Relaxed structures: Pnma Nb2C(100) on R-3c ScBO3(10-14)

5 cells of Nb2C(100) on 2 of ScBO3(10-14), with [001] along [1-210]; the film is strained by −3.0% and −4.0% in the plane and +2.7% along its normal. The learned potential PET-MAD placed the film on the substrate, for up to three pairs of terminations. DFT then relaxed up to 6 Å on each side of the interface, with the rest of the substrate held and the rest of the film rigid, and the same atoms of each slab alone.

The interface (28 B, 30 C, 60 Nb, 84 O and 28 Sc atoms), relaxed in r2SCAN+rVV10:
230
Lattice="4.7643 0 0 0 14.9823 0 0 0 50.4" pbc="T T F"
O 3.188 1.545 7.45
O 1.574 5.293 7.449
O 3.188 9.036 7.45
O 1.574 12.784 7.449
O 1.028 2.392 8.09
O 3.733 6.137 8.09
O 1.028 9.883 8.09
O 3.733 13.628 8.09
B 2.42 2.403 8.152
B 2.342 6.149 8.152
B 2.42 9.894 8.152
B 2.342 13.64 8.152
Sc 4.68 0.556 8.295
Sc 0.082 4.303 8.293
Sc 4.68 8.047 8.295
Sc 0.082 11.794 8.293
O 3.041 3.332 9.006
O 1.72 7.076 9.007
O 3.041 10.823 9.006
O 1.72 14.567 9.007
O 4.08 0.821 10.226
O 0.682 4.567 10.225
O 4.08 8.312 10.226
O 0.682 12.058 10.225
B 0.011 1.711 11.021
O 1.382 1.714 10.999
Sc 2.408 3.569 10.985
O 3.379 5.46 10.998
B 4.75 5.457 11.021
Sc 2.353 7.315 10.985
B 0.011 9.202 11.021
O 1.382 9.205 10.999
Sc 2.408 11.06 10.985
B 4.75 12.948 11.021
O 3.379 12.951 10.998
Sc 2.353 14.806 10.985
O 4.08 2.585 11.817
O 0.68 6.331 11.817
O 4.08 10.076 11.817
O 0.68 13.822 11.817
O 3.072 0.112 12.986
O 1.692 3.858 12.986
O 3.072 7.603 12.986
O 1.692 11.349 12.986
O 1.003 0.989 13.797
B 2.382 0.989 13.797
Sc 0 2.862 13.797
B 2.382 4.735 13.797
O 3.761 4.735 13.797
Sc 0 6.608 13.797
O 1.003 8.481 13.797
B 2.382 8.481 13.797
Sc 0 10.353 13.797
B 2.382 12.226 13.797
O 3.761 12.226 13.797
Sc 0 14.099 13.797
O 3.072 1.867 14.608
O 1.692 5.612 14.608
O 3.072 9.358 14.608
O 1.692 13.103 14.608
O 0.69 3.142 15.787
O 4.075 6.888 15.787
O 0.69 10.633 15.787
O 4.075 14.379 15.787
B 0 0.274 16.598
O 1.379 0.274 16.598
Sc 2.382 2.147 16.598
B 0 4.019 16.598
O 3.385 4.019 16.598
Sc 2.382 5.892 16.598
B 0 7.765 16.598
O 1.379 7.765 16.598
Sc 2.382 9.638 16.598
B 0 11.511 16.598
O 3.385 11.511 16.598
Sc 2.382 13.383 16.598
O 4.075 1.151 17.408
O 0.69 4.897 17.408
O 4.075 8.642 17.408
O 0.69 12.388 17.408
O 1.692 2.427 18.587
O 3.072 6.172 18.587
O 1.692 9.918 18.587
O 3.072 13.663 18.587
Sc 0 1.431 19.398
B 2.382 3.304 19.398
O 3.761 3.304 19.398
Sc 0 5.177 19.398
O 1.003 7.049 19.398
B 2.382 7.049 19.398
Sc 0 8.922 19.398
B 2.382 10.795 19.398
O 3.761 10.795 19.398
Sc 0 12.668 19.398
O 1.003 14.541 19.398
B 2.382 14.541 19.398
O 3.072 0.435 20.209
O 1.692 4.181 20.209
O 3.072 7.927 20.209
O 1.692 11.672 20.209
O 0.704 1.726 21.394
O 4.06 5.492 21.385
O 0.708 9.189 21.386
O 4.086 12.953 21.396
Sc 2.359 4.426 22.136
Sc 2.396 0.69 22.187
O 3.381 2.553 22.188
B 4.759 2.586 22.217
O 1.372 6.304 22.224
B 4.753 6.329 22.249
Sc 2.417 8.134 22.23
B 0.024 10.05 22.2
O 3.411 10.061 22.249
Sc 2.409 11.932 22.177
B 0.019 13.812 22.229
O 1.397 13.781 22.24
O 0.657 3.481 23.026
O 0.714 10.953 23.003
O 4.112 14.693 23.04
O 4.091 7.182 23.1
O 3.115 4.7 24.005
O 1.724 0.972 24.133
O 1.659 8.481 24.146
O 3.075 12.274 24.195
B 2.43 1.894 24.86
B 2.531 5.513 24.915
Sc 4.676 11.152 24.895
O 3.804 1.898 24.978
Sc 4.728 3.863 25.029
B 2.352 9.27 25.028
B 2.397 13.142 25.019
Sc 4.762 0.059 25.068
O 1.166 5.625 25.104
O 3.735 9.302 25.082
Sc 0.076 7.49 25.25
O 1.028 12.996 25.216
O 1.752 2.934 25.463
O 3.027 14.118 25.746
O 3.346 6.105 25.838
O 1.675 10.271 25.762
Nb 1.52 11.785 27.41
Nb 1.726 2.751 27.516
Nb 1.822 5.941 27.478
Nb 1.794 14.733 27.521
Nb 1.665 8.917 27.565
C 0.517 4.339 28.086
C 0.433 7.342 28.14
C 0.466 1.298 28.193
C 0.4 13.335 28.238
C 0.349 10.347 28.291
Nb 3.995 2.864 29.048
Nb 3.862 11.847 29.018
Nb 4.032 5.811 29.086
Nb 3.949 8.775 29.107
Nb 3.966 14.857 29.102
Nb 1.592 1.35 30.241
Nb 1.613 4.344 30.183
Nb 1.587 7.312 30.233
Nb 1.564 10.319 30.226
Nb 1.561 13.316 30.213
C 2.856 2.838 31.056
C 2.856 5.827 31.068
C 2.828 8.822 31.077
C 2.824 11.824 31.06
C 2.826 14.816 31.071
Nb 4.089 1.331 31.928
Nb 4.1 4.327 31.917
Nb 4.093 7.326 31.932
Nb 4.081 10.329 31.915
Nb 4.083 13.318 31.912
Nb 1.712 2.83 32.987
Nb 1.712 5.826 32.987
Nb 1.712 8.822 32.987
Nb 1.712 11.819 32.987
Nb 1.712 14.815 32.987
C 2.96 1.336 33.854
C 2.96 4.333 33.854
C 2.96 7.329 33.854
C 2.96 10.326 33.854
C 2.96 13.322 33.854
Nb 4.195 2.835 34.755
Nb 4.195 5.831 34.755
Nb 4.195 8.828 34.755
Nb 4.195 11.824 34.755
Nb 4.195 14.82 34.755
Nb 1.815 1.34 35.807
Nb 1.815 4.336 35.807
Nb 1.815 7.333 35.807
Nb 1.815 10.329 35.807
Nb 1.815 13.326 35.807
C 0.581 2.835 36.708
C 0.581 5.831 36.708
C 0.581 8.828 36.708
C 0.581 11.824 36.708
C 0.581 14.821 36.708
Nb 4.097 1.327 37.576
Nb 4.097 4.324 37.576
Nb 4.097 7.32 37.576
Nb 4.097 10.317 37.576
Nb 4.097 13.313 37.576
Nb 1.733 2.829 38.62
Nb 1.733 5.825 38.62
Nb 1.733 8.822 38.62
Nb 1.733 11.818 38.62
Nb 1.733 14.815 38.62
C 0.487 1.331 39.466
C 0.487 4.328 39.466
C 0.487 7.324 39.466
C 0.487 10.321 39.466
C 0.487 13.317 39.466
Nb 4.008 2.829 40.331
Nb 4.008 5.826 40.331
Nb 4.008 8.822 40.331
Nb 4.008 11.819 40.331
Nb 4.008 14.815 40.331
Nb 1.591 1.33 41.438
Nb 1.591 4.326 41.438
Nb 1.591 7.323 41.438
Nb 1.591 10.319 41.438
Nb 1.591 13.316 41.438
C 2.834 2.828 42.347
C 2.834 5.824 42.347
C 2.834 8.82 42.347
C 2.834 11.817 42.347
C 2.834 14.813 42.347
Nb 4.084 1.328 42.966
Nb 4.084 4.325 42.966
Nb 4.084 7.321 42.966
Nb 4.084 10.318 42.966
Nb 4.084 13.314 42.966

The strained slab of Pnma Nb2C(100) alone (30 C and 60 Nb atoms), relaxed in r2SCAN+rVV10:
90
Lattice="4.7643 0 0 0 14.9823 0 0 0 28.8" pbc="T T F"
Nb 1.611 2.79 6.652
Nb 1.611 5.786 6.652
Nb 1.611 8.783 6.652
Nb 1.611 11.779 6.652
Nb 1.611 14.776 6.652
C 0.337 1.292 7.286
C 0.337 4.288 7.286
C 0.337 7.285 7.286
C 0.337 10.281 7.286
C 0.337 13.278 7.286
Nb 3.873 2.79 8.197
Nb 3.873 5.787 8.197
Nb 3.873 8.783 8.197
Nb 3.873 11.779 8.197
Nb 3.873 14.776 8.197
Nb 1.488 1.292 9.328
Nb 1.488 4.289 9.328
Nb 1.488 7.285 9.328
Nb 1.488 10.282 9.328
Nb 1.488 13.278 9.328
C 2.741 2.791 10.187
C 2.741 5.787 10.187
C 2.741 8.784 10.187
C 2.741 11.78 10.187
C 2.741 14.777 10.187
Nb 3.988 1.293 11.045
Nb 3.988 4.289 11.045
Nb 3.988 7.286 11.045
Nb 3.988 10.282 11.045
Nb 3.988 13.279 11.045
Nb 1.612 2.789 12.105
Nb 1.612 5.785 12.105
Nb 1.612 8.782 12.105
Nb 1.612 11.778 12.105
Nb 1.612 14.775 12.105
C 2.86 1.295 12.973
C 2.86 4.292 12.973
C 2.86 7.288 12.973
C 2.86 10.285 12.973
C 2.86 13.281 12.973
Nb 4.095 2.794 13.874
Nb 4.095 5.79 13.874
Nb 4.095 8.787 13.874
Nb 4.095 11.783 13.874
Nb 4.095 14.78 13.874
Nb 1.715 1.299 14.925
Nb 1.715 4.296 14.925
Nb 1.715 7.292 14.925
Nb 1.715 10.289 14.925
Nb 1.715 13.285 14.925
C 0.481 2.794 15.827
C 0.481 5.79 15.827
C 0.481 8.787 15.827
C 0.481 11.783 15.827
C 0.481 14.78 15.827
Nb 3.996 1.286 16.695
Nb 3.996 4.283 16.695
Nb 3.996 7.279 16.695
Nb 3.996 10.276 16.695
Nb 3.996 13.272 16.695
Nb 1.633 2.788 17.738
Nb 1.633 5.784 17.738
Nb 1.633 8.781 17.738
Nb 1.633 11.777 17.738
Nb 1.633 14.774 17.738
C 0.386 1.29 18.584
C 0.386 4.287 18.584
C 0.386 7.283 18.584
C 0.386 10.28 18.584
C 0.386 13.276 18.584
Nb 3.908 2.788 19.449
Nb 3.908 5.785 19.449
Nb 3.908 8.781 19.449
Nb 3.908 11.778 19.449
Nb 3.908 14.774 19.449
Nb 1.49 1.289 20.557
Nb 1.49 4.285 20.557
Nb 1.49 7.282 20.557
Nb 1.49 10.278 20.557
Nb 1.49 13.275 20.557
C 2.734 2.787 21.466
C 2.734 5.783 21.466
C 2.734 8.78 21.466
C 2.734 11.776 21.466
C 2.734 14.773 21.466
Nb 3.984 1.288 22.084
Nb 3.984 4.284 22.084
Nb 3.984 7.281 22.084
Nb 3.984 10.277 22.084
Nb 3.984 13.273 22.084

The interface (28 B, 30 C, 60 Nb, 84 O and 28 Sc atoms), relaxed in r2SCAN+rVV10:
230
Lattice="4.7643 0 0 0 14.9823 0 0 0 50.4" pbc="T T F"
O 3.188 1.545 7.441
O 1.574 5.293 7.44
O 3.188 9.036 7.441
O 1.574 12.784 7.44
O 1.028 2.392 8.082
B 2.42 2.403 8.144
B 2.342 6.149 8.143
O 3.733 6.137 8.081
O 1.028 9.883 8.082
B 2.42 9.894 8.144
B 2.342 13.64 8.143
O 3.733 13.628 8.081
Sc 4.68 0.556 8.287
Sc 0.082 4.303 8.285
Sc 4.68 8.047 8.287
Sc 0.082 11.794 8.285
O 3.041 3.332 8.997
O 1.72 7.076 8.999
O 3.041 10.823 8.997
O 1.72 14.567 8.999
O 4.08 0.821 10.217
O 0.682 4.567 10.217
O 4.08 8.312 10.217
O 0.682 12.058 10.217
B 0.011 1.711 11.013
O 1.382 1.714 10.99
Sc 2.408 3.569 10.976
O 3.379 5.46 10.989
B 4.75 5.457 11.012
Sc 2.353 7.315 10.976
B 0.011 9.202 11.013
O 1.382 9.205 10.99
Sc 2.408 11.06 10.976
B 4.75 12.948 11.012
O 3.379 12.951 10.989
Sc 2.353 14.806 10.976
O 4.08 2.585 11.809
O 0.68 6.331 11.808
O 4.08 10.076 11.809
O 0.68 13.822 11.808
O 3.072 0.112 12.978
O 1.692 3.858 12.978
O 3.072 7.603 12.978
O 1.692 11.349 12.978
O 1.003 0.989 13.788
B 2.382 0.989 13.788
Sc 0 2.862 13.788
B 2.382 4.735 13.788
O 3.761 4.735 13.788
Sc 0 6.608 13.788
O 1.003 8.481 13.788
B 2.382 8.481 13.788
Sc 0 10.353 13.788
B 2.382 12.226 13.788
O 3.761 12.226 13.788
Sc 0 14.099 13.788
O 3.072 1.867 14.599
O 1.692 5.612 14.599
O 3.072 9.358 14.599
O 1.692 13.103 14.599
O 0.69 3.142 15.778
O 4.075 6.888 15.778
O 0.69 10.633 15.778
O 4.075 14.379 15.778
B 0 0.274 16.589
O 1.379 0.274 16.589
Sc 2.382 2.147 16.589
B 0 4.019 16.589
O 3.385 4.019 16.589
Sc 2.382 5.892 16.589
B 0 7.765 16.589
O 1.379 7.765 16.589
Sc 2.382 9.638 16.589
B 0 11.511 16.589
O 3.385 11.511 16.589
Sc 2.382 13.383 16.589
O 4.075 1.151 17.4
O 0.69 4.897 17.4
O 4.075 8.642 17.4
O 0.69 12.388 17.4
O 1.692 2.427 18.579
O 3.072 6.172 18.579
O 1.692 9.918 18.579
O 3.072 13.663 18.579
Sc 0 1.431 19.389
B 2.382 3.304 19.389
O 3.761 3.304 19.389
Sc 0 5.177 19.389
O 1.003 7.049 19.389
B 2.382 7.049 19.389
Sc 0 8.922 19.389
B 2.382 10.795 19.389
O 3.761 10.795 19.389
Sc 0 12.668 19.389
O 1.003 14.541 19.389
B 2.382 14.541 19.389
O 3.072 0.435 20.2
O 1.692 4.181 20.2
O 3.072 7.927 20.2
O 1.692 11.672 20.2
O 0.704 1.717 21.383
O 4.063 5.493 21.375
O 0.708 9.192 21.375
O 4.087 12.956 21.389
Sc 2.367 4.43 22.128
Sc 2.398 0.689 22.188
O 3.382 2.553 22.182
B 4.761 2.58 22.2
O 1.374 6.308 22.212
B 4.756 6.334 22.235
Sc 2.415 8.138 22.218
B 0.023 10.053 22.189
O 3.411 10.062 22.237
Sc 2.409 11.936 22.163
B 0.017 13.815 22.225
O 1.396 13.782 22.233
O 0.662 3.477 23.003
O 0.715 10.954 22.992
O 4.111 14.69 23.04
O 4.094 7.193 23.079
O 3.119 4.721 24
O 1.72 0.968 24.134
O 1.659 8.488 24.14
O 3.071 12.266 24.18
B 2.424 1.878 24.886
B 2.513 5.529 24.904
Sc 4.677 11.158 24.877
O 3.805 1.885 24.988
Sc 4.734 3.836 24.985
B 2.354 9.288 25.006
B 2.392 13.13 25.01
Sc 0.002 0.055 25.08
O 1.143 5.616 25.077
O 3.734 9.308 25.073
Sc 0.062 7.486 25.228
O 1.02 12.987 25.201
O 1.766 2.955 25.445
O 3.3 6.161 25.821
O 1.681 10.277 25.756
O 3.022 14.089 25.754
Nb 1.533 11.781 27.395
Nb 1.732 2.751 27.509
Nb 1.774 5.956 27.467
Nb 1.783 14.741 27.515
Nb 1.639 8.916 27.554
C 0.523 4.348 28.098
C 0.472 1.296 28.191
C 0.413 7.351 28.159
C 0.398 13.336 28.233
C 0.344 10.343 28.289
Nb 4.017 2.863 29.05
Nb 3.867 11.846 29.034
Nb 4.026 5.803 29.075
Nb 3.935 8.791 29.113
Nb 3.966 14.86 29.102
Nb 1.568 1.333 30.232
Nb 1.585 4.335 30.182
Nb 1.562 7.329 30.23
Nb 1.514 10.338 30.215
Nb 1.514 13.31 30.201
C 0.286 2.842 31.02
C 0.284 5.827 31.024
C 0.253 8.829 31.034
C 0.222 11.829 31.019
C 0.256 14.821 31.032
Nb 3.793 1.357 31.903
Nb 3.796 4.335 31.895
Nb 3.788 7.317 31.907
Nb 3.772 10.326 31.9
Nb 3.765 13.328 31.89
Nb 1.4 2.838 32.977
Nb 1.4 5.835 32.977
Nb 1.4 8.831 32.977
Nb 1.4 11.828 32.977
Nb 1.4 14.824 32.977
C 2.637 1.336 33.878
C 2.637 4.333 33.878
C 2.637 7.329 33.878
C 2.637 10.326 33.878
C 2.637 13.322 33.878
Nb 3.885 2.828 34.744
Nb 3.885 5.824 34.744
Nb 3.885 8.821 34.744
Nb 3.885 11.817 34.744
Nb 3.885 14.814 34.744
Nb 1.489 1.319 35.779
Nb 1.489 4.315 35.779
Nb 1.489 7.311 35.779
Nb 1.489 10.308 35.779
Nb 1.489 13.304 35.779
C 2.737 2.812 36.647
C 2.737 5.808 36.647
C 2.737 8.805 36.647
C 2.737 11.801 36.647
C 2.737 14.798 36.647
Nb 3.972 1.313 37.548
Nb 3.972 4.31 37.548
Nb 3.972 7.306 37.548
Nb 3.972 10.303 37.548
Nb 3.972 13.299 37.548
Nb 1.591 2.812 38.597
Nb 1.591 5.809 38.597
Nb 1.591 8.805 38.597
Nb 1.591 11.802 38.597
Nb 1.591 14.798 38.597
C 0.358 1.314 39.492
C 0.358 4.31 39.492
C 0.358 7.307 39.492
C 0.358 10.303 39.492
C 0.358 13.3 39.492
Nb 3.842 2.811 40.306
Nb 3.842 5.808 40.306
Nb 3.842 8.804 40.306
Nb 3.842 11.801 40.306
Nb 3.842 14.797 40.306
Nb 1.468 1.315 41.414
Nb 1.468 4.312 41.414
Nb 1.468 7.308 41.414
Nb 1.468 10.305 41.414
Nb 1.468 13.301 41.414
C 0.225 2.813 42.302
C 0.225 5.809 42.302
C 0.225 8.806 42.302
C 0.225 11.802 42.302
C 0.225 14.799 42.302
Nb 3.748 1.313 42.959
Nb 3.748 4.309 42.959
Nb 3.748 7.305 42.959
Nb 3.748 10.302 42.959
Nb 3.748 13.298 42.959

The strained slab of Pnma Nb2C(100) alone (30 C and 60 Nb atoms), relaxed in r2SCAN+rVV10:
90
Lattice="4.7643 0 0 0 14.9823 0 0 0 28.8" pbc="T T F"
Nb 1.591 2.795 6.672
Nb 1.591 5.792 6.672
Nb 1.59 8.788 6.672
Nb 1.591 11.784 6.672
Nb 1.591 14.781 6.672
C 0.33 1.297 7.32
C 0.329 4.293 7.32
C 0.329 7.289 7.32
C 0.329 10.286 7.32
C 0.329 13.282 7.32
Nb 3.871 2.794 8.227
Nb 3.871 5.791 8.227
Nb 3.87 8.787 8.226
Nb 3.871 11.784 8.227
Nb 3.871 14.78 8.227
Nb 1.453 1.297 9.339
Nb 1.452 4.293 9.339
Nb 1.452 7.29 9.339
Nb 1.452 10.286 9.339
Nb 1.452 13.283 9.339
C 0.178 2.795 10.181
C 0.178 5.791 10.181
C 0.178 8.788 10.181
C 0.178 11.784 10.181
C 0.178 14.781 10.181
Nb 3.699 1.296 11.046
Nb 3.699 4.292 11.046
Nb 3.699 7.289 11.046
Nb 3.699 10.285 11.046
Nb 3.699 13.282 11.046
Nb 1.324 2.797 12.117
Nb 1.324 5.794 12.117
Nb 1.324 8.79 12.117
Nb 1.324 11.787 12.117
Nb 1.324 14.783 12.117
C 2.561 1.295 13.018
C 2.561 4.292 13.018
C 2.561 7.288 13.018
C 2.561 10.285 13.018
C 2.561 13.281 13.018
Nb 3.81 2.787 13.884
Nb 3.81 5.783 13.884
Nb 3.81 8.78 13.884
Nb 3.81 11.776 13.884
Nb 3.81 14.773 13.884
Nb 1.413 1.277 14.919
Nb 1.413 4.274 14.919
Nb 1.413 7.27 14.919
Nb 1.413 10.267 14.919
Nb 1.413 13.263 14.919
C 2.661 2.771 15.787
C 2.661 5.767 15.787
C 2.661 8.764 15.787
C 2.661 11.76 15.787
C 2.661 14.756 15.787
Nb 3.896 1.272 16.688
Nb 3.896 4.269 16.688
Nb 3.896 7.265 16.688
Nb 3.896 10.262 16.688
Nb 3.896 13.258 16.688
Nb 1.516 2.771 17.737
Nb 1.516 5.768 17.737
Nb 1.516 8.764 17.737
Nb 1.516 11.76 17.737
Nb 1.516 14.757 17.737
C 0.283 1.272 18.632
C 0.283 4.269 18.632
C 0.283 7.265 18.632
C 0.283 10.262 18.632
C 0.283 13.258 18.632
Nb 3.767 2.77 19.446
Nb 3.767 5.767 19.446
Nb 3.767 8.763 19.446
Nb 3.767 11.759 19.446
Nb 3.767 14.756 19.446
Nb 1.392 1.274 20.554
Nb 1.392 4.271 20.554
Nb 1.392 7.267 20.554
Nb 1.392 10.264 20.554
Nb 1.392 13.26 20.554
C 0.15 2.772 21.442
C 0.15 5.768 21.442
C 0.15 8.764 21.442
C 0.15 11.761 21.442
C 0.15 14.757 21.442
Nb 3.672 1.271 22.099
Nb 3.672 4.268 22.099
Nb 3.672 7.264 22.099
Nb 3.672 10.261 22.099
Nb 3.672 13.257 22.099
